Relaxed surfaces of Ta5W4B2 (Cmmm)

Miller indices refer to the conventional cell with roughly a = 3.2 Å, b = 31.2 Å, c = 3.2 Å. A slab's termination, or an adsorbate's site, needn't be the most stable one. Unless it was free, the lattice is the bulk crystal's, which may come from another functional.

A (111) slab (10 B, 25 Ta and 20 W atoms), relaxed in r2SCAN:
55
Lattice="4.55 0 0 1.1165 15.6806 0 0 0 25.0339" pbc="T T F"
B 1.074 8.678 7.572
Ta 3.324 9.4 7.67
W 1.095 11.025 7.667
Ta 3.397 12.626 7.798
W 1.141 14.244 7.913
Ta 2.308 0.185 8.006
W 4.575 1.782 8.119
Ta 2.283 3.424 8.223
W 4.545 5.018 8.305
B 4.534 7.448 8.283
Ta 2.249 6.718 8.489
B 3.37 8.423 9.781
Ta 1.106 9.209 9.856
W 3.388 10.858 9.917
Ta 1.132 12.465 10.032
W 3.418 14.065 10.128
Ta 0.034 0.008 10.246
W 2.306 1.633 10.329
Ta 4.576 3.253 10.444
W 2.294 4.861 10.546
Ta 4.558 6.526 10.68
B 2.279 7.316 10.768
B 1.149 8.232 12.021
Ta 3.422 9.019 12.093
W 1.152 10.674 12.206
Ta 3.428 12.28 12.315
W 1.156 13.891 12.414
Ta 3.433 15.516 12.517
W 4.594 1.46 12.62
Ta 2.322 3.071 12.719
W 4.598 4.677 12.827
Ta 2.329 6.332 12.941
B 4.602 7.119 13.012
B 3.471 8.035 14.266
Ta 1.192 8.825 14.354
W 3.457 10.49 14.488
Ta 1.174 12.098 14.59
W 3.444 13.718 14.705
Ta 1.166 15.342 14.788
W 2.333 1.285 14.906
Ta 4.618 2.885 15.002
W 2.362 4.493 15.117
Ta 4.645 6.142 15.177
B 2.38 6.928 15.253
Ta 3.501 8.632 16.545
W 1.206 10.333 16.729
B 1.216 7.903 16.751
Ta 3.467 11.926 16.81
W 1.176 13.569 16.915
Ta 3.442 15.165 17.028
W 4.609 1.107 17.121
Ta 2.354 2.725 17.236
W 4.655 4.326 17.367
Ta 2.426 5.95 17.364
B 4.677 6.673 17.462

A (101) slab (20 B, 50 Ta and 40 W atoms), relaxed in r2SCAN:
110
Lattice="4.55 0 0 0 31.2787 0 0 0 25.1358" pbc="T T F"
Ta 0.073 0 7.548
Ta 0.044 3.215 7.545
W 2.293 4.809 7.513
W 2.293 26.469 7.513
Ta 0.044 28.064 7.545
W 2.339 1.603 7.56
Ta 4.523 6.428 7.622
B 2.273 7.155 7.567
B 2.273 24.124 7.567
Ta 4.523 24.851 7.622
W 2.339 29.675 7.56
B 1.187 8.34 8.351
B 1.187 22.939 8.351
W 1.198 10.755 8.537
W 1.23 14.019 8.549
Ta 3.513 15.639 8.541
W 1.23 17.259 8.549
W 1.198 20.524 8.537
Ta 3.452 9.047 8.61
Ta 3.487 12.363 8.554
Ta 3.487 18.916 8.554
Ta 3.452 22.231 8.61
Ta 2.349 0 9.807
W 0.065 1.619 9.793
Ta 2.329 3.219 9.791
W 0.036 4.825 9.774
Ta 2.304 6.474 9.813
B 0.018 7.26 9.792
B 0.018 24.019 9.792
Ta 2.304 24.804 9.813
W 0.036 26.454 9.774
Ta 2.329 28.06 9.791
W 0.065 29.66 9.793
B 3.48 8.3 10.846
Ta 1.21 9.093 10.81
W 3.495 10.766 10.778
Ta 1.229 12.38 10.773
W 3.51 14.005 10.756
Ta 1.238 15.639 10.775
W 3.51 17.274 10.756
Ta 1.229 18.899 10.773
W 3.495 20.513 10.778
Ta 1.21 22.186 10.81
B 3.48 22.979 10.846
B 2.348 7.299 12.038
B 2.348 23.98 12.038
Ta 0.079 0 12.088
W 2.353 1.628 12.084
Ta 0.076 3.242 12.081
W 2.351 4.851 12.07
Ta 0.07 6.509 12.056
Ta 0.07 24.77 12.056
W 2.351 26.428 12.07
Ta 0.076 28.037 12.081
W 2.353 29.651 12.084
Ta 3.522 15.639 13.048
B 1.253 8.341 13.098
Ta 3.531 9.13 13.08
W 1.25 10.788 13.066
Ta 3.525 12.397 13.055
W 1.248 14.011 13.051
W 1.248 17.267 13.051
Ta 3.525 18.881 13.055
W 1.25 20.49 13.066
Ta 3.531 22.148 13.08
B 1.253 22.938 13.098
Ta 2.391 6.546 14.326
B 0.121 7.339 14.29
B 0.121 23.939 14.29
Ta 2.391 24.732 14.326
Ta 2.363 0 14.361
W 0.091 1.634 14.38
Ta 2.372 3.26 14.362
W 0.106 4.874 14.358
W 0.106 26.405 14.358
Ta 2.372 28.019 14.362
W 0.091 29.644 14.38
B 3.583 8.379 15.344
Ta 1.297 9.165 15.323
Ta 1.272 12.421 15.345
W 3.536 14.02 15.343
Ta 1.252 15.639 15.329
W 3.536 17.258 15.343
Ta 1.272 18.858 15.345
Ta 1.297 22.114 15.323
B 3.583 22.899 15.344
W 3.565 10.814 15.362
W 3.565 20.464 15.362
Ta 0.149 6.592 16.526
Ta 0.149 24.686 16.526
Ta 0.088 0 16.595
W 2.371 1.62 16.587
Ta 0.114 3.277 16.582
W 2.403 4.885 16.599
W 2.403 26.394 16.599
Ta 0.114 28.002 16.582
W 2.371 29.659 16.587
B 2.414 7.299 16.785
B 2.414 23.979 16.785
Ta 3.628 9.211 17.514
Ta 3.628 22.067 17.514
B 1.328 8.485 17.569
W 1.308 10.83 17.623
Ta 3.557 12.425 17.591
W 1.262 14.036 17.576
Ta 3.529 15.639 17.587
W 1.262 17.243 17.576
Ta 3.557 18.854 17.591
W 1.308 20.449 17.623
B 1.328 22.794 17.569

A (0 10 1) slab (10 B, 25 Ta and 20 W atoms), relaxed in r2SCAN:
55
Lattice="3.1876 0 0 -1.5938 22.5419 0 0 0 24.6544" pbc="T T F"
B 0.001 4.63 7.545
Ta 0 2.119 7.741
W 0.001 22.33 7.74
Ta 1.594 20.079 7.797
B 1.594 3.926 7.939
W 0 13.248 7.95
Ta 1.594 15.522 7.909
W 0 17.796 7.859
Ta 1.594 6.343 8.03
W -0.001 8.728 7.958
Ta 1.594 10.975 7.959
B 0 6.985 9.676
W 1.594 2.197 9.893
Ta 0.001 4.551 9.898
W 0 20.137 10.04
Ta 1.594 22.422 9.982
W 0 15.561 10.148
Ta 1.594 17.85 10.102
Ta 1.594 8.686 10.246
W 0 10.999 10.202
Ta 1.594 13.276 10.201
B 1.595 6.254 10.395
B 0 9.3 11.968
Ta 0 6.877 12.107
Ta 0 2.257 12.202
W 1.594 4.551 12.168
Ta 1.594 20.204 12.327
W 0 22.506 12.261
W 0 17.901 12.393
Ta 1.593 10.989 12.548
W 0 13.315 12.487
Ta 1.593 15.608 12.452
B 1.594 8.565 12.686
B -0.001 11.611 14.259
Ta 0 9.179 14.409
W 1.593 2.304 14.507
Ta 0 4.589 14.453
W 1.594 6.866 14.452
Ta 0 0.016 14.552
W 0 20.27 14.615
Ta 1.593 17.985 14.672
Ta 1.593 13.314 14.757
W 0 15.668 14.761
B 1.594 10.88 14.979
Ta 0 11.522 16.624
Ta 0 2.344 16.746
W 1.594 4.617 16.705
Ta 0 6.89 16.695
W 1.594 9.137 16.697
B -0.001 13.939 16.715
W 1.593 0.069 16.795
Ta 1.593 15.746 16.913
W -0.001 18.077 16.914
Ta 1.594 20.328 16.857
B 1.593 13.235 17.11

A (131) slab (20 B, 50 Ta and 40 W atoms), relaxed in r2SCAN:
110
Lattice="4.55 0 0 2.1493 32.0144 0 0 0 26.0117" pbc="T T F"
Ta 0.092 0.137 7.711
W 2.353 1.679 7.923
W 5.676 17.77 8.023
Ta 4.606 3.222 8.208
B 3.391 8.481 8.248
Ta 3.396 19.35 8.178
B 2.185 24.517 8.253
Ta 1.09 9.177 8.445
W 2.313 4.8 8.488
W 5.657 20.81 8.502
Ta 4.436 25.21 8.458
W 3.407 10.779 8.654
W 2.201 26.817 8.677
B 2.305 7.162 8.769
B 5.65 23.193 8.772
Ta 4.57 6.426 8.887
Ta 3.366 22.472 8.888
Ta 1.156 12.343 8.996
Ta 4.497 28.357 9.021
W 3.449 13.916 9.306
W 2.238 29.925 9.364
Ta 1.169 15.493 9.62
Ta 4.512 31.512 9.651
W 3.433 17.12 9.818
W 0.083 1.12 10.054
Ta 2.349 2.71 10.37
B 1.133 7.925 10.405
Ta 5.696 18.729 10.355
B 4.483 23.945 10.412
Ta 3.422 8.689 10.586
Ta 2.217 24.71 10.598
W 4.612 4.293 10.679
W 3.41 20.302 10.657
W 1.15 10.314 10.866
W 4.499 26.332 10.892
Ta 2.325 5.917 11.031
Ta 5.672 21.935 11.033
B 4.594 6.687 11.226
Ta 3.442 11.892 11.195
B 3.393 22.699 11.225
Ta 2.237 27.907 11.237
W 1.172 13.458 11.5
W 4.518 29.458 11.577
Ta 3.452 15.05 11.828
Ta 2.247 31.039 11.937
W 1.176 16.625 12.172
W 2.37 0.609 12.265
Ta 3.446 18.211 12.54
Ta 4.645 2.21 12.587
B 3.467 7.412 12.592
B 2.267 23.422 12.597
Ta 1.189 8.182 12.773
Ta 4.537 24.192 12.776
W 2.368 3.783 12.914
W 5.718 19.79 12.894
W 3.466 9.8 13.098
W 2.266 25.807 13.118
Ta 4.646 5.401 13.239
Ta 3.446 21.406 13.235
B 2.367 6.171 13.42
Ta 1.189 11.373 13.424
B 5.717 22.176 13.415
Ta 4.537 27.387 13.471
W 3.464 12.974 13.746
W 2.258 28.972 13.84
Ta 1.187 14.559 14.075
Ta 4.531 30.547 14.184
W 3.466 16.14 14.434
W 0.112 0.125 14.512
Ta 2.392 1.691 14.817
B 1.24 6.896 14.785
Ta 1.196 17.69 14.774
B 4.59 22.898 14.787
Ta 3.51 7.666 14.98
Ta 2.312 23.662 14.979
W 4.684 3.269 15.146
W 3.484 19.266 15.119
W 1.223 9.29 15.333
Ta 2.412 4.894 15.426
Ta 5.767 20.888 15.414
W 4.573 25.295 15.355
B 4.701 5.658 15.606
Ta 3.485 10.873 15.642
B 3.501 21.652 15.6
Ta 2.287 26.868 15.657
W 1.201 12.463 15.958
W 4.55 28.477 16.194
Ta 3.471 14.085 16.361
Ta 2.265 30.104 16.392
W 1.195 15.672 16.648
W 4.534 31.682 16.706
Ta 0.128 1.24 17.016
Ta 3.486 17.24 16.991
Ta 1.265 7.157 17.124
Ta 4.617 23.125 17.124
B 3.53 6.421 17.243
B 2.333 22.405 17.24
W 5.783 18.781 17.335
W 2.427 2.804 17.358
W 3.521 8.783 17.523
W 2.327 24.787 17.51
Ta 4.744 4.407 17.567
Ta 3.547 20.388 17.553
B 2.443 5.102 17.764
Ta 1.228 10.361 17.804
B 5.798 21.08 17.759
Ta 4.588 26.247 17.834
W 2.308 27.827 17.989
W 3.481 11.904 18.088
Ta 1.192 13.446 18.301

A (170) slab (8 B, 20 Ta and 16 W atoms), relaxed in r2SCAN:
44
Lattice="3.2468 0 0 0 19.2108 0 0 0 25.4934" pbc="T T F"
Ta 0 18.221 7.638
W 1.623 16.053 7.83
Ta 0 13.777 8.187
B 1.623 0.382 8.608
W 1.623 11.549 8.569
Ta 0 9.314 8.9
W 1.623 7.102 9.251
B 1.623 17.947 9.308
Ta 0 4.853 9.555
W 1.623 2.597 9.836
Ta 0 16.414 10.094
Ta 0 0.291 10.27
W 1.623 14.136 10.365
Ta 0 11.902 10.755
W 1.623 9.663 11.119
B 1.623 17.896 11.134
Ta 0 7.424 11.449
W 1.623 5.173 11.757
B 1.623 16.126 11.83
Ta 0 2.93 12.08
W 1.623 0.703 12.516
Ta 0 14.554 12.638
Ta 0 17.615 12.856
W 1.623 12.255 12.977
Ta 0 10.028 13.413
W 1.623 7.785 13.737
B 1.623 16.043 13.663
Ta 0 5.534 14.044
W 1.623 3.295 14.375
B 1.623 14.273 14.359
Ta 0 1.056 14.738
W 1.623 18.033 15.129
Ta 0 12.667 15.223
Ta 0 15.755 15.4
W 1.623 10.362 15.658
Ta 0 8.105 15.939
W 1.623 5.856 16.243
B 1.623 14.222 16.186
Ta 0 3.644 16.593
W 1.623 1.409 16.924
B 1.623 12.576 16.886
Ta 0 18.392 17.306
W 1.623 16.116 17.664
Ta 0 13.947 17.855

A (151) slab (10 B, 25 Ta and 20 W atoms), relaxed in r2SCAN with the first 22 atoms held:
55
Lattice="4.55 0 0 1.0327 16.6411 0 0 0 25.4678" pbc="T T F"
Ta 0.949 15.145 10.974
Ta 2.149 5.382 11.055
W 2.191 0.028 11.528
W 4.424 6.895 11.605
B 0.991 10.555 11.725
Ta 3.266 11.292 11.993
Ta 4.466 1.555 12.083
Ta 2.149 8.458 12.173
B 4.424 9.195 12.441
W 2.191 3.081 12.638
W 0.991 12.855 12.562
Ta 3.266 14.368 13.112
Ta 4.466 4.605 13.192
W 2.191 6.118 13.742
W 0.991 15.892 13.666
B 3.308 9.778 13.863
Ta 1.033 10.515 14.131
Ta 2.233 0.777 14.221
Ta 4.466 7.681 14.311
B 2.191 8.418 14.579
W 3.308 12.078 14.7
W 4.508 2.303 14.776
B 0.856 12.169 7.61
Ta 3.129 12.86 7.888
Ta 2.019 10.083 8.031
Ta 4.445 3.206 8.051
B 4.319 10.878 8.184
W 0.899 14.425 8.299
W 2.156 4.721 8.495
Ta 3.204 15.915 8.838
Ta 4.412 6.194 8.947
W 4.455 0.775 9.393
W 2.121 7.71 9.465
B 3.212 11.346 9.633
Ta 2.173 2.312 9.893
Ta 0.941 12.1 9.943
Ta 4.381 9.244 9.981
B 2.103 9.995 10.306
W 3.212 13.658 10.428
W 4.442 3.865 10.51
Ta 1.019 13.586 15.219
Ta 2.222 3.817 15.292
W 3.286 15.104 15.929
W 4.501 5.347 16.048
B 1.063 8.992 16.197
Ta 3.345 9.73 16.212
Ta 4.517 -0.001 16.332
Ta 2.25 6.934 16.386
B 4.498 7.645 16.619
W 1.054 11.309 16.803
W 2.238 1.509 16.861
Ta 3.316 12.7 17.294
Ta 4.505 2.899 17.382
W 2.233 4.393 17.729
W 1.028 14.223 17.667
